Relaxed surfaces of Cs2K2Mg3F10 (Cmce)

Miller indices refer to the conventional cell with roughly a = 6.0 Å, b = 14.0 Å, c = 13.3 Å. A slab's termination, or an adsorbate's site, needn't be the most stable one. Unless it was free, the lattice is the bulk crystal's, which may come from another functional.

A (010) slab (8 Cs, 40 F, 8 K and 12 Mg atoms), relaxed in r2SCAN+rVV10:
68
Lattice="5.8856 0 0 0 13.166 0 0 0 30.7094" pbc="T T F"
Cs 2.943 8.141 8.154
F 0 8.634 8.241
F 2.943 11.115 8.241
Cs 0 11.608 8.154
Mg 0 8.603 10.148
Mg 2.943 11.146 10.148
F 1.471 9.875 10.308
F 4.414 9.875 10.308
F 1.333 7.063 10.456
F 4.553 7.063 10.456
F 1.61 12.686 10.456
F 4.276 12.686 10.456
K 0 1.84 11.508
F 2.943 2.037 11.524
F 0 4.546 11.524
K 2.943 4.743 11.508
Mg 2.943 0.078 11.763
Mg 0 6.505 11.763
F 0 8.474 12.196
F 2.943 11.275 12.196
K 2.943 8.378 12.368
K 0 11.371 12.368
F 1.636 0.519 13.178
F 4.25 0.519 13.178
F 1.307 6.064 13.178
F 4.579 6.064 13.178
F 1.471 3.292 13.517
F 4.414 3.292 13.517
Mg 2.943 2.03 13.609
Mg 0 4.553 13.609
Cs 0 8.016 15.143
Cs 2.943 11.733 15.143
F 2.943 8.444 15.184
F 0 11.306 15.184
F 2.943 1.861 15.525
F 0 4.723 15.525
Cs 0 1.433 15.566
Cs 2.943 5.15 15.566
Mg 2.943 8.613 17.101
Mg 0 11.136 17.101
F 1.471 9.875 17.192
F 4.414 9.875 17.192
F 1.636 7.102 17.532
F 4.25 7.102 17.532
F 1.307 12.647 17.532
F 4.579 12.647 17.532
K 2.943 1.795 18.341
K 0 4.788 18.341
F 0 1.891 18.513
F 2.943 4.692 18.513
Mg 2.943 6.661 18.946
Mg 0 13.088 18.946
K 0 8.423 19.201
F 2.943 8.62 19.186
F 0 11.129 19.186
K 2.943 11.326 19.201
F 1.333 0.48 20.253
F 4.553 0.48 20.253
F 1.61 6.103 20.253
F 4.276 6.103 20.253
F 1.471 3.292 20.401
F 4.414 3.292 20.401
Mg 0 2.02 20.561
Mg 2.943 4.563 20.561
F 0 2.051 22.468
F 2.943 4.532 22.468
Cs 2.943 1.558 22.556
Cs 0 5.025 22.556

A (115) slab (20 Cs, 100 F, 20 K and 30 Mg atoms), relaxed in r2SCAN+rVV10:
170
Lattice="7.5963 0 0 -3.7921 30.1561 0 0 0 28.3817" pbc="T T F"
F -0.74 25.932 7.447
F 4.141 9.557 8.213
F 0.359 6.835 8.378
F -1.002 15.086 8.696
Cs -2.973 24.557 8.688
Cs 4.499 3.717 8.77
Mg 0.352 26.492 8.777
F 1.069 20.992 8.942
F -0.304 4.076 9.051
F 0.558 28.35 9.085
F 3.314 0.885 9.244
K 5.294 17.195 9.183
K 1.836 8.799 9.312
Mg 5.24 10.547 9.301
F -1.442 22.148 9.282
F 1.957 25.688 9.265
K 0.847 1.805 9.37
Mg 0.985 5.421 9.386
F 2.834 6.101 9.484
F -0.642 9.881 9.611
F 5.277 12.381 9.649
Mg -0.575 20.402 9.579
Mg 1.055 30.069 9.734
F -0.194 18.558 9.771
Cs 5.63 7.307 9.988
Cs 1.356 16.073 9.956
F 2.957 29.547 10.036
F 4.157 14.907 10.148
K 0.975 23.267 10.114
Mg -1.543 14.079 10.201
F -2.446 19.978 10.185
F -0.636 25.949 10.31
F 5.732 1.634 10.398
F 1.973 3.945 10.448
F 3.5 22.573 10.712
F 4.269 9.999 10.867
F 0.197 13.543 10.878
Mg -2.348 21.829 11.023
Cs -1.86 28.71 11.1
F 0.732 6.138 11.177
F -1.333 15.98 11.299
Cs 2.358 19.859 11.267
Mg 2.75 5.605 11.446
K 2.823 12.614 11.398
F 4.558 4.874 11.522
F -0.412 21.054 11.454
F 3.771 17.314 11.649
K 2.189 27.039 11.608
F -1.642 23.536 11.655
F 0.911 29.695 11.651
Mg 6.472 0.408 11.751
F 0.649 1.216 11.864
F -2.949 26.145 11.906
F 3.152 7.428 11.954
Mg 4.51 15.509 11.967
Mg -1.205 25.351 12.068
K -0.413 3.899 12.177
F 5.198 13.72 12.201
F 1.929 9.949 12.358
Cs -0.802 11.238 12.373
K -1.379 18.534 12.357
F 0.713 24.699 12.511
Cs 3.451 2.261 12.557
Mg 3.814 9.165 12.557
F 2.719 15.151 12.683
F 4.776 21.104 12.788
F 5.6 8.527 12.935
F -0.338 27.016 12.935
F 1.139 17.684 13.029
F 3.412 29.242 12.967
F 2.175 4.889 13.149
F 6.167 1.436 13.395
F 4.028 11.027 13.447
Cs 3.458 23.883 13.442
K 0.621 7.663 13.53
Mg 2.891 17.013 13.465
Cs -0.02 14.947 13.76
F 4.793 16.223 13.808
K -0.263 22.275 13.841
Mg 0.472 0.733 13.895
F 1.56 12.437 13.957
F -1.56 30.125 14.015
F 3.602 18.717 14.075
F -1.371 24.879 14.071
Mg 2.28 10.63 14.191
Mg 0.384 25.708 14.191
F 0.958 2.543 14.307
F 2.14 26.537 14.31
F 3 8.823 14.424
F 2.328 21.291 14.367
Mg 4.088 20.526 14.487
K 1.031 29.141 14.541
F -0.233 5.037 14.574
Cs 4.58 6.313 14.622
Mg 1.669 4.247 14.917
F 0.533 10.232 14.935
K 3.939 13.596 14.852
Cs -2.69 27.533 14.94
F -1.606 19.824 14.987
F 2.386 16.37 15.232
F 3.421 3.575 15.353
F -1.04 12.733 15.447
F -2.644 22.174 15.414
F 1.106 24.4 15.447
F 7.381 0.156 15.593
F 1.841 6.108 15.698
Mg 0.746 12.095 15.825
Cs 1.11 18.999 15.824
F 0.055 26.716 15.87
K 5.939 2.725 16.025
Cs 5.362 10.022 16.009
F 2.631 11.311 16.024
F -0.637 7.54 16.181
K 4.973 17.36 16.205
Mg 1.973 26.065 16.314
Mg 0.05 5.75 16.415
F 1.408 13.832 16.428
F 3.911 20.044 16.518
F 3.717 25.271 16.476
Mg -1.912 20.852 16.631
F 0.789 3.946 16.732
F -0.143 21.721 16.731
F 2.41 27.88 16.727
K -1.421 24.377 16.774
F 4.972 0.206 16.928
Mg 1.81 15.655 16.935
F 0.002 16.385 16.86
K 1.737 8.646 16.984
Cs 2.202 1.401 17.115
F 5.893 5.28 17.083
F 3.828 15.121 17.205
Cs 2.628 22.705 17.281
Mg 3.116 29.586 17.359
F 4.363 7.717 17.503
F 0.291 11.261 17.514
F -2.732 28.843 17.67
F 2.587 17.315 17.934
F -1.172 19.625 17.984
F 1.404 25.467 18.071
F 7.006 1.281 18.197
F 0.403 6.352 18.234
Mg 6.103 7.18 18.18
F -2.189 21.869 18.346
K -0.207 28.149 18.268
Cs 3.205 5.187 18.426
Cs -1.07 13.952 18.394
F 4.754 2.702 18.611
Mg -0.287 21.347 18.648
F -0.716 8.878 18.732
Mg 5.135 0.857 18.803
F 5.202 11.379 18.77
F 1.726 15.159 18.897
Mg 3.575 15.838 18.996
K 3.713 19.455 19.012
Mg -0.679 10.712 19.081
K 2.724 12.461 19.07
F 1.246 20.375 19.138
F -1.189 25.728 19.117
F 2.211 29.268 19.1
K 6.862 4.065 19.198
F 4.865 17.183 19.331
F 0.21 23.066 19.297
F 3.491 0.268 19.44
Cs 0.062 17.542 19.612
Mg 0.416 24.923 19.605
F 5.563 6.173 19.686
Cs 3.741 26.859 19.693
F 4.201 14.424 20.004
F 0.419 11.702 20.168
F 1.508 25.483 20.934

A (111) slab (12 Cs, 60 F, 12 K and 18 Mg atoms), relaxed in r2SCAN+rVV10:
102
Lattice="7.5963 0 0 2.2801 14.2403 0 0 0 30.4798" pbc="T T F"
F 0.883 1.997 8.306
F 7.297 7.086 8.378
Cs 2.142 9.423 8.424
F 3.441 3.196 8.481
K 5.079 5.772 8.501
F 4.519 11.255 8.781
Mg 2.502 1.493 9.004
K 6.916 12.697 8.954
F 4.877 8.282 9.413
F 7.042 9.897 9.383
Cs 1.113 4.806 9.484
F 4.397 1.081 9.602
F 9.449 12.334 9.609
F 4.395 13.941 9.572
F 6.003 3.766 9.867
Mg 6.899 7.963 10.029
Mg 4.253 2.997 10.223
Mg 5.254 10.084 10.151
Mg 3.663 12.278 10.275
F 8.704 7.896 10.743
Cs 7.209 1.145 10.781
F 2.469 2.332 10.796
F 3.884 4.873 10.835
F 6.227 6.346 10.898
F 3.501 10.319 10.984
F 5.605 11.865 11.06
F 6.026 9.019 11.611
Mg 5.803 4.63 11.684
K 3.668 7.508 11.857
F 4.962 2.785 12.024
Cs 8.368 10.926 11.989
F 3.251 12.912 12.077
K 3.521 0.218 12.294
F 7.59 4.257 12.286
K 2.527 3.717 13.221
F 8.4 13.935 13.184
F 5.057 5.238 13.345
F 1.145 1.136 13.447
Cs 7.554 7.215 13.49
K 4.678 10.664 13.561
F 2.306 9.151 13.816
Mg 2.59 13.534 13.795
F 2.695 6.272 14.385
F 4.786 7.819 14.417
Cs 6.42 2.75 14.617
F 2.155 11.829 14.609
F 4.519 13.308 14.563
F 7.276 10.337 14.659
F 3.642 1.663 14.812
Mg 4.609 5.885 15.102
Mg 1.896 0.918 15.24
Mg 3.036 8.038 15.24
Mg 9.059 10.191 15.378
F 0.15 0.172 15.667
F 6.393 5.738 15.821
F 1.553 2.768 15.917
F 3.917 4.246 15.871
Cs 7.248 13.326 15.863
F 8.882 8.257 16.063
F 3.378 9.804 16.095
Mg 3.482 2.542 16.685
F 3.766 6.924 16.664
K 1.394 5.412 16.919
F 2.647 0.699 17.033
Cs 6.114 8.86 16.989
F 8.611 10.838 17.135
F 5.268 2.14 17.295
K 3.546 12.358 17.259
K 0.271 1.617 18.186
F 6.078 11.818 18.194
F 2.821 3.164 18.403
Cs 5.3 5.149 18.49
F 8.707 13.291 18.456
K 2.405 8.567 18.623
Mg 7.865 11.445 18.795
F 7.642 7.056 18.869
F 8.063 4.211 19.42
F 2.571 5.756 19.495
F 7.441 9.729 19.582
F 2.189 11.203 19.645
Cs 4.179 0.69 19.699
F 4.964 8.179 19.736
F 3.604 13.744 19.684
Mg 2.409 3.798 20.205
Mg 8.415 5.992 20.329
Mg 9.416 13.079 20.257
Mg 6.769 8.113 20.451
F 7.665 12.31 20.613
F 6.992 0.754 20.878
F 1.677 2.134 20.907
F 4.219 3.742 20.871
Cs 4.959 11.27 20.995
F 6.626 6.178 21.096
F 8.792 7.793 21.067
Mg 1.29 0.342 21.476
K 6.753 3.378 21.526
F 1.553 4.82 21.699
K 8.59 10.304 21.979
F 2.631 12.88 21.999
Cs 3.93 6.652 22.056
F 6.371 8.99 22.102
F 5.189 14.079 22.174

A (001) slab (4 Cs, 20 F, 4 K and 6 Mg atoms), relaxed in r2SCAN+rVV10:
34
Lattice="5.8856 0 0 2.9428 7.0031 0 0 0 29.546" pbc="T T F"
F 3.969 1.488 8.434
Mg 5.508 1.679 9.466
F 5.833 3.543 9.467
F 2.883 6.7 9.529
K 5.892 6.416 9.675
Cs 2.854 3.712 9.9
F 1.248 1.413 10.776
F 4.527 1.331 11.162
Mg 0.074 0.022 11.482
F 4.353 5.676 11.923
F 7.627 5.651 12.03
Cs 5.995 3.349 12.923
K 3.058 0.555 13.328
F 0.173 0.38 13.433
F 3.064 3.371 13.425
Mg 3.086 5.292 13.522
F 4.594 5.447 14.728
F 7.536 5.447 14.818
Mg 6.028 5.292 16.024
F 3.116 0.38 16.113
F 6.006 3.371 16.121
K 6.001 0.555 16.218
Cs 3.052 3.349 16.623
F 4.684 5.651 17.516
F 7.296 5.676 17.623
Mg 3.017 0.022 18.064
F 1.584 1.331 18.384
F 4.191 1.413 18.77
Cs 5.797 3.712 19.646
K 2.95 6.416 19.871
F 5.826 6.7 20.017
Mg 2.565 1.679 20.08
F 2.891 3.543 20.079
F 1.026 1.488 21.112

A (101) slab (16 Cs, 80 F, 16 K and 24 Mg atoms), relaxed in r2SCAN+rVV10:
136
Lattice="14.0062 0 0 0 14.4217 0 0 0 27.2449" pbc="T T F"
F 5.496 3.635 8.258
F 8.51 10.846 8.258
F 8.474 2.602 8.676
F 5.533 9.813 8.676
Cs 10.255 4.798 8.93
F 3.325 5.328 8.915
F 7.244 5.391 8.919
Cs 3.751 12.009 8.93
F 10.681 12.538 8.915
F 6.762 12.602 8.919
Mg 5.225 5.416 9.015
Mg 8.781 12.627 9.015
K 0.838 5.605 9.167
K 13.168 12.816 9.167
F 1.184 0.178 9.542
Mg 6.987 3.508 9.508
F 12.822 7.389 9.542
Mg 7.019 10.719 9.508
F 5.284 7.128 9.837
F 8.722 14.339 9.837
Cs 3.633 2.202 9.988
Cs 10.373 9.413 9.988
Mg 8.803 1.746 10.42
Mg 5.203 8.957 10.42
F 6.677 1.813 10.477
F 10.739 1.956 10.467
F 7.329 9.024 10.477
F 3.267 9.167 10.467
K 13.349 1.894 10.657
F 5.626 4.458 10.714
F 12.75 4.758 10.726
K 0.657 9.104 10.657
F 8.38 11.669 10.714
F 1.256 11.969 10.726
F 8.38 3.728 10.977
F 5.627 10.939 10.977
F 1.32 3.799 11.235
F 10.449 6.584 11.225
F 12.686 11.01 11.235
F 3.557 13.794 11.225
Mg 12.367 6.71 11.294
Mg 1.639 13.921 11.294
K 7.508 6.484 11.394
K 6.498 13.695 11.394
F 0.452 6.579 11.561
F 13.554 13.79 11.561
Cs 3.373 6.109 11.826
Cs 10.633 13.32 11.826
F 1.546 1.19 12.224
F 12.46 8.401 12.224
F 8.658 1.282 12.336
Mg 13.981 4.786 12.28
F 5.348 8.493 12.336
Mg 0.025 11.996 12.28
F 3.629 3.034 12.934
K 6.488 3.16 12.895
F 10.378 10.245 12.934
K 7.518 10.371 12.895
F 13.616 2.993 13.046
Cs 10.632 3.504 12.969
F 0.39 10.204 13.046
Cs 3.374 10.715 12.969
Mg 1.718 2.905 13.078
F 12.586 5.783 13.146
Mg 12.288 10.116 13.078
F 1.42 12.994 13.146
F 5.685 5.991 13.573
F 8.321 13.202 13.573
F 1.318 4.818 13.672
F 12.688 12.029 13.672
F 8.423 5.026 14.099
F 5.583 12.236 14.099
F 6.613 0.605 14.199
Mg 8.721 0.693 14.167
F 7.393 7.816 14.199
Mg 5.285 7.904 14.167
Cs 3.629 0.094 14.276
F 10.632 0.564 14.311
Cs 10.377 7.305 14.276
F 3.375 7.775 14.311
K 13.491 0.438 14.35
K 0.515 7.649 14.35
F 1.655 2.316 14.909
F 12.351 9.526 14.909
F 8.549 2.408 15.021
Mg 7.028 6.023 14.965
F 5.457 9.619 15.021
Mg 6.978 13.234 14.965
Cs 3.63 4.7 15.419
Cs 10.376 11.911 15.419
F 6.551 4.23 15.684
F 7.456 11.441 15.684
K 13.501 4.325 15.851
K 0.505 11.536 15.851
Mg 8.642 4.099 15.951
F 10.56 4.225 16.019
F 5.683 7.01 16.01
Mg 5.364 11.31 15.951
F 3.446 11.436 16.019
F 8.323 14.221 16.01
F 12.63 7.081 16.268
F 1.377 14.292 16.268
F 8.26 6.05 16.519
F 1.377 6.351 16.531
F 5.747 13.261 16.519
F 12.629 13.562 16.531
K 6.346 1.704 16.588
K 7.661 8.915 16.588
F 3.736 1.642 16.778
F 13.68 1.785 16.768
Mg 1.8 1.852 16.825
F 10.27 8.853 16.778
F 0.326 8.996 16.768
Mg 12.206 9.063 16.825
Cs 10.636 1.396 17.257
Cs 3.37 8.607 17.257
F 1.719 3.68 17.408
F 12.287 10.891 17.408
Mg 13.99 0.09 17.737
F 8.187 3.42 17.703
Mg 0.016 7.301 17.737
F 5.819 10.631 17.703
K 6.165 5.204 18.078
K 7.841 12.415 18.078
Mg 1.778 5.393 18.23
Mg 12.228 12.603 18.23
F 13.765 5.418 18.326
F 3.678 5.481 18.33
Cs 10.754 6.011 18.315
F 0.241 12.629 18.326
F 10.329 12.692 18.33
Cs 3.252 13.221 18.315
F 1.471 0.996 18.569
F 12.536 8.207 18.569
F 1.507 7.174 18.987
F 12.499 14.385 18.987

A (203) slab (20 Cs, 100 F, 20 K and 30 Mg atoms), relaxed in r2SCAN+rVV10 with the first 68 atoms held:
170
Lattice="14.0062 0 0 -7.0031 15.852 0 0 0 29.5574" pbc="T T F"
F 8.353 7.047 12.417
Cs -3.663 9.397 12.42
F -1.583 11.748 12.615
F 5.42 11.748 12.615
F 1.35 0.597 12.813
Cs -3.663 14.099 12.81
K 0.558 13.801 13.01
F 8.353 0.776 13.078
Mg 5.286 13.602 13.143
F 3.363 13.712 13.069
F 7.369 13.673 13.095
Mg 7.003 8.195 13.226
Mg 8.721 2.788 13.308
K -0.558 2.588 13.442
F 6.637 2.716 13.356
F 10.644 2.678 13.382
F 5.654 15.614 13.373
Cs 3.663 2.29 13.642
F -1.35 15.792 13.639
F 1.583 4.641 13.837
F 8.586 4.641 13.837
Cs 3.663 6.993 14.032
F 5.654 9.343 14.035
K -0.558 6.694 14.232
F 6.637 6.567 14.317
F 10.644 6.605 14.292
F -1.35 9.521 14.3
Mg 7.003 1.088 14.448
Mg 8.721 6.495 14.365
Mg -1.718 11.533 14.53
F 8.353 8.507 14.595
F -3.64 11.423 14.604
F 0.366 11.462 14.578
K 7.561 11.334 14.664
F 1.35 8.685 14.861
Cs 3.34 11.036 14.864
F -1.583 13.387 15.059
F 5.42 13.387 15.059
F 8.353 2.236 15.257
Cs 3.34 15.738 15.254
F 1.35 2.414 15.523
F 0.366 15.312 15.539
K -6.445 15.44 15.454
F -3.64 15.351 15.514
Mg -1.718 15.241 15.587
Mg 0 9.834 15.67
F 5.654 1.401 15.817
F 3.64 4.317 15.826
F -0.366 4.355 15.8
Mg 1.718 4.427 15.752
K 6.445 4.227 15.886
F 12.657 1.579 16.083
Cs 10.666 3.929 16.086
F 1.583 6.28 16.281
F 8.586 6.28 16.281
Cs -3.34 8.632 16.476
F -1.35 10.982 16.479
F 3.64 8.244 16.736
K 6.445 8.333 16.676
F 5.654 11.16 16.745
Mg 1.718 8.134 16.81
F -0.366 8.206 16.761
Mg 0 2.727 16.892
F 1.35 10.146 17.039
F 3.363 13.062 17.048
F 7.369 13.1 17.022
Mg 5.286 13.172 16.974
K 0.558 12.973 17.108
F 1.503 13.559 8.222
F -0.321 15.333 8.577
F 3.618 15.381 8.552
Mg 1.709 15.464 8.632
Cs -3.281 14.68 8.741
F -1.435 12.532 8.807
K 6.121 15.66 8.82
F 8.549 1.489 8.919
F 1.225 1.597 8.92
Cs 3.755 3.444 9.158
F 10.492 3.346 9.447
F -1.321 6.315 9.429
Mg 8.512 3.341 9.547
K -0.789 3.595 9.507
Mg 0.023 13.602 9.489
F 6.519 3.195 9.689
F 8.255 5.262 9.656
F -3.537 8.104 9.744
Mg -1.669 8.249 9.849
F 0.356 8.233 9.788
Cs 3.324 7.83 9.943
K 7.993 7.767 9.918
F 1.47 5.369 9.957
F 5.557 10.324 10.136
Cs 3.332 12.418 10.242
F -1.631 10.071 10.356
F 1.347 14.812 10.486
F -5.768 15.041 10.527
F 3.531 0.99 10.734
Mg 0.089 6.538 10.738
Mg -1.756 11.961 10.664
F 0.377 12.092 10.714
F -3.708 12.156 10.655
Mg 1.615 1.195 10.769
K 7.603 12.09 10.857
F -1.378 14 10.905
K 6.447 0.887 10.957
F -0.448 1.141 11.022
Cs 10.59 0.737 11.241
F 5.661 14.162 11.169
F 1.653 2.993 11.438
F 8.589 3.056 11.446
Cs 10.641 5.371 11.498
F 3.711 4.952 11.749
F -1.27 7.619 11.71
F -0.302 4.904 11.818
K 6.55 4.915 11.804
F 5.697 7.9 11.771
Mg 1.783 4.848 11.908
F 3.407 9.751 12.048
Mg 5.335 9.916 11.997
Mg 7 15.316 12.028
F 1.458 6.841 12.1
K 0.496 9.793 12.161
F 7.411 9.828 12.173
F 8.356 10.41 17.178
Cs -3.647 12.636 17.373
F -1.614 14.872 17.497
F 5.426 15.03 17.47
Cs 3.395 1.596 17.571
F 1.34 3.891 17.725
F 0.451 1.066 17.879
K 7.585 1.335 17.973
F 8.389 4.044 17.995
K -0.575 5.92 18.029
Mg 12.382 0.989 18.117
Mg 6.972 11.465 18.141
F 10.464 1.165 18.173
F 10.748 5.885 18.216
F 6.666 6.006 18.177
Mg 8.792 6.103 18.223
F -1.252 3.001 18.37
F 5.654 3.314 18.396
Cs 3.688 5.722 18.638
F 8.742 7.983 18.569
F 1.463 7.804 18.703
K -0.726 9.795 18.943
F 5.596 12.648 18.899
Cs 3.532 10.352 18.987
F 6.735 9.799 19.107
Mg 8.764 9.806 19.055
F -3.357 9.991 19.102
K -6.336 14.466 19.338
F 0.302 14.701 19.311
F -3.776 14.95 19.262
Mg 7.001 4.507 19.4
F 8.392 11.744 19.437
Mg -1.87 14.94 19.405
F 0.748 11.795 19.49
F 5.388 0.861 19.941
Cs 3.476 14.539 19.899
F 12.793 0.606 19.97
K 0.884 2.343 20.105
F 8.486 5.528 20.08
Cs 10.282 3.351 20.182
Mg 5.257 2.732 20.258
F 3.358 2.794 20.313
F 7.284 2.771 20.323
F -1.589 13.411 20.522
Mg 0.287 13.25 20.561
F 5.509 4.612 20.651
F 1.605 13.521 21.778

A (102) slab (20 Cs, 100 F, 20 K and 30 Mg atoms), relaxed in r2SCAN+rVV10 with the first 68 atoms held:
170
Lattice="14.0062 0 0 0 17.6609 0 0 0 27.1618" pbc="T T F"
Mg 0 0.977 11.748
Mg 7.003 9.807 11.748
F 1.35 2.226 12.39
F 5.654 11.056 12.39
F 8.353 2.439 12.629
F 6.637 4.399 12.635
Mg 8.721 4.464 12.578
F 12.657 11.269 12.629
F 0.366 13.23 12.635
Mg 12.289 13.294 12.578
K 13.448 4.285 12.738
F 10.644 4.365 12.666
Cs 3.663 8.728 12.712
K 7.561 13.115 12.738
F 10.366 13.195 12.666
Cs 3.34 17.559 12.712
F 1.583 6.373 12.845
F 8.586 6.373 12.845
F 5.42 15.203 12.845
F 12.423 15.203 12.845
Cs 3.663 4.017 12.977
F 10.644 8.38 13.023
K 13.448 8.461 12.952
Cs 3.34 12.847 12.977
F 10.366 17.211 13.023
K 7.561 17.291 12.952
F 12.657 1.476 13.061
F 6.637 8.346 13.054
Mg 8.721 8.282 13.112
F 8.353 10.306 13.061
Mg 12.289 17.112 13.112
F 0.366 17.176 13.054
F 5.654 1.689 13.299
F 1.35 10.52 13.299
Mg 7.003 2.938 13.942
Mg 0 11.769 13.942
F 8.353 4.187 14.584
F 12.657 13.018 14.584
F 1.35 4.4 14.823
Mg 1.718 6.425 14.772
F 13.64 6.361 14.829
F 5.654 13.231 14.823
F 7.369 15.191 14.829
Mg 5.286 15.256 14.772
Cs 10.343 1.859 14.906
K 6.445 6.246 14.932
F 3.64 6.326 14.86
Cs 10.666 10.69 14.906
K 0.558 15.077 14.932
F 3.363 15.157 14.86
F 1.583 8.334 15.039
F 8.586 8.334 15.039
F 5.42 17.165 15.039
F 12.423 17.165 15.039
K 0.558 1.592 15.146
K 6.445 10.422 15.146
F 3.363 1.511 15.217
F 7.369 1.477 15.248
Cs 10.666 5.978 15.171
F 3.64 10.342 15.217
F 13.64 10.307 15.248
Cs 10.343 14.809 15.171
Mg 5.286 1.413 15.306
F 5.654 3.437 15.255
Mg 1.718 10.243 15.306
F 1.35 12.268 15.255
F 12.657 3.651 15.493
F 8.353 12.481 15.493
F 12.684 7.516 8.209
F 8.325 16.346 8.209
F 10.482 0.539 8.292
F 6.575 0.569 8.323
F 0.428 9.399 8.323
F 10.527 9.369 8.292
Mg 8.608 0.682 8.353
F 8.48 2.584 8.404
F 1.51 2.653 8.392
Cs 3.743 4.562 8.378
Mg 12.401 9.513 8.353
F 12.53 11.414 8.404
F 5.493 11.483 8.392
Cs 3.26 13.392 8.378
K 12.947 0.138 8.535
K 8.062 8.968 8.535
Cs 3.63 0.091 8.581
F 8.266 6.439 8.624
Cs 3.373 8.921 8.581
F 12.743 15.27 8.624
F 10.47 4.491 8.678
K 13.249 4.632 8.727
F 10.539 13.322 8.678
K 7.76 13.462 8.727
Mg 8.503 4.515 8.775
Mg 12.507 13.346 8.775
F 6.51 4.416 8.934
F 1.458 6.561 8.895
F 0.493 13.246 8.934
F 5.545 15.392 8.895
Mg 0.084 7.849 9.482
Mg 6.919 16.679 9.482
F 8.242 0.294 10.281
F 1.289 0.481 10.35
Mg 1.637 2.517 10.297
F 12.767 9.125 10.281
F 5.714 9.311 10.35
Mg 5.366 11.348 10.297
F 3.576 2.337 10.383
Cs 10.663 6.81 10.397
F 3.427 11.167 10.383
Cs 10.347 15.64 10.397
K 6.444 2.35 10.532
F 13.595 2.464 10.467
K 0.559 11.18 10.532
F 7.414 11.294 10.467
F 1.626 4.409 10.693
F 8.572 4.472 10.696
F 3.691 6.411 10.729
F 5.377 13.24 10.693
F 12.438 13.303 10.696
F 3.312 15.241 10.729
Cs 10.615 2.152 10.76
K 6.56 6.39 10.786
F 13.685 6.383 10.786
F 1.448 8.319 10.817
Cs 10.394 10.982 10.76
K 0.443 15.22 10.786
F 7.325 15.213 10.786
F 5.556 17.15 10.817
Mg 1.759 6.314 10.903
Mg 5.245 15.144 10.903
F 8.37 8.57 11.108
F 12.639 17.401 11.108
Mg 0.023 4.891 16.196
Mg 6.98 13.721 16.196
F 1.408 6.168 16.756
F 5.595 14.999 16.756
F 8.313 6.338 16.889
F 6.203 8.081 16.854
K 13.388 8.133 16.916
F 10.826 8.359 16.872
F 12.696 15.169 16.889
F 0.8 16.911 16.854
K 7.621 16.963 16.916
F 10.184 17.189 16.872
Mg 8.948 8.394 16.997
Mg 12.062 17.224 16.997
F 12.418 1.429 17.12
F 8.591 10.259 17.12
F 5.461 1.363 17.229
K 7.821 3.569 17.175
Cs 3.431 3.849 17.181
F 1.543 10.194 17.229
K 13.188 12.4 17.175
Cs 3.572 12.68 17.181
Mg 12.294 3.323 17.39
F 0.338 3.383 17.411
Cs 3.465 8.119 17.422
F 6.665 12.214 17.411
Mg 8.716 12.153 17.39
Cs 3.538 16.949 17.422
F 10.411 3.424 17.461
F 12.632 5.313 17.47
F 10.599 12.254 17.461
F 8.377 14.144 17.47
Mg 6.956 6.882 18.088
Mg 0.047 15.712 18.088
F 5.863 5.42 18.263
F 1.141 14.251 18.263
F 8.204 8.05 18.801
F 12.805 16.88 18.801
